Relaxed surfaces of Ga2S3 (Cc)

Miller indices refer to the conventional cell with roughly a = 11.1 Å, b = 6.4 Å, c = 7.0 Å, beta = 121.2°. A slab's termination, or an adsorbate's site, needn't be the most stable one. Unless it was free, the lattice is the bulk crystal's, which may come from another functional.

A (010) slab (16 Ga and 24 S atoms), relaxed in r2SCAN+rVV10:
40
Lattice="7.0235 0 0 -1.2906 9.5333 0 0 0 25.8753" pbc="T T F"
S 1.702 8.111 5.928
S 2.599 4.77 7.043
S 0.612 1.558 7.141
Ga 2.25 0.146 7.195
Ga 1.29 6.466 7.371
S -0.392 6.694 8.763
S 5.046 3.408 9.147
Ga 3.097 4.67 9.202
Ga 1.047 1.644 9.346
S 2.947 0.323 9.39
Ga -0.434 4.893 10.08
S 3.294 6.665 10.187
S 6.511 0.239 10.312
Ga 4.64 1.552 10.421
S 1.437 3.587 10.457
S 5.916 5.118 12.311
Ga 3.934 6.307 12.267
S 0.713 8.219 12.347
S 3.873 1.987 12.432
Ga 0.094 0.003 12.529
Ga 3.606 0.003 13.346
S 0.361 1.987 13.444
S 4.224 8.219 13.528
S 2.405 5.118 13.564
Ga 0.423 6.307 13.608
S 4.949 3.587 15.418
Ga 1.128 1.552 15.455
S 2.999 0.239 15.563
S -0.218 6.665 15.688
Ga 3.078 4.893 15.795
S 6.458 0.323 16.485
Ga 4.559 1.644 16.529
S 1.534 3.408 16.728
Ga -0.414 4.67 16.673
S 3.12 6.694 17.112
Ga 4.802 6.466 18.505
Ga 5.762 0.146 18.68
S 4.124 1.558 18.734
S 6.111 4.77 18.833
S 5.214 8.111 19.947

A (110) slab (12 Ga and 18 S atoms), relaxed in r2SCAN+rVV10 with the first 12 atoms held:
30
Lattice="6.4173 0 0 -3.1372 6.2839 0 0 0 29.0779" pbc="T T F"
S 1.494 4.722 11.479
S 0.375 1.175 12.284
S -1.744 4.042 13.201
Ga 0.304 4.802 13.472
S 3.64 0.753 14.07
Ga 1.44 1.444 14.192
S 1.48 3.6 15.054
Ga 3.661 4.361 15.127
S 0.407 0.254 15.899
Ga 4.607 0.908 16.163
S 4.718 3.128 16.793
S 0.462 5.865 17.599
S 4.269 4.249 6.934
S 1.233 5.639 7.904
Ga 3.408 5.83 8.322
S 0.418 2.035 8.701
Ga -1.573 3.197 8.792
Ga 0.324 6.014 9.849
S -1.746 5.108 10.169
S 3.601 1.929 10.469
Ga 1.38 2.479 10.741
Ga 3.583 3.162 18.745
S 1.542 2.182 18.862
S 3.62 5.369 19.387
Ga 1.576 6.259 19.452
S 4.71 2.108 20.403
Ga 1.76 0.397 20.599
Ga 0.413 3.018 20.694
S 0.392 5.277 21.197
S 1.21 1.681 22.303

A (010) slab (24 Ga and 36 S atoms), relaxed in r2SCAN+rVV10 with the first 20 atoms held:
60
Lattice="7.0235 0 0 -1.2906 9.5333 0 0 0 32.2768" pbc="T T F"
Ga 2.225 9.531 13.371
S 0.238 1.952 13.489
S 2.266 5.021 13.476
S 4.136 8.221 13.53
Ga 0.33 6.278 13.562
Ga 0.976 1.512 15.514
S 4.781 3.454 15.546
S 2.912 0.254 15.6
S -0.407 6.719 15.587
Ga 2.87 4.764 15.705
Ga -0.641 4.764 16.572
S 6.424 0.254 16.677
S 1.269 3.454 16.731
S 3.105 6.719 16.69
Ga 4.487 1.512 16.762
Ga 3.842 6.278 18.715
S 0.624 8.221 18.747
S 3.75 1.952 18.787
S 5.778 5.021 18.8
Ga -1.287 9.531 18.905
S 1.574 8.072 5.919
S 0.488 1.525 7.125
S 2.483 4.749 7.051
Ga 2.124 0.113 7.18
Ga 1.164 6.438 7.374
S -0.511 6.675 8.771
S 4.921 3.384 9.142
Ga 2.978 4.657 9.212
Ga 0.934 1.627 9.326
S 2.838 0.311 9.369
Ga -0.561 4.864 10.074
S 3.184 6.654 10.193
S 6.406 0.227 10.315
Ga 4.526 1.532 10.426
S 1.312 3.561 10.45
S 5.796 5.093 12.303
Ga 3.821 6.294 12.277
S 0.634 8.217 12.345
S 3.759 1.976 12.435
Ga -1.282 9.522 12.524
S 0.247 1.976 19.842
Ga 2.23 9.522 19.753
S 4.145 8.217 19.932
S 2.285 5.093 19.973
Ga 0.309 6.294 20
S 4.824 3.561 21.827
Ga 1.014 1.532 21.851
S 2.894 0.227 21.962
S -0.328 6.654 22.084
Ga 2.951 4.864 22.203
S 6.349 0.311 22.907
Ga 4.445 1.627 22.951
S 1.41 3.384 23.135
Ga -0.534 4.657 23.064
S 3.001 6.675 23.505
Ga 4.676 6.438 24.903
Ga 5.636 0.113 25.097
S 3.999 1.525 25.152
S 5.995 4.749 25.225
S 5.086 8.072 26.358
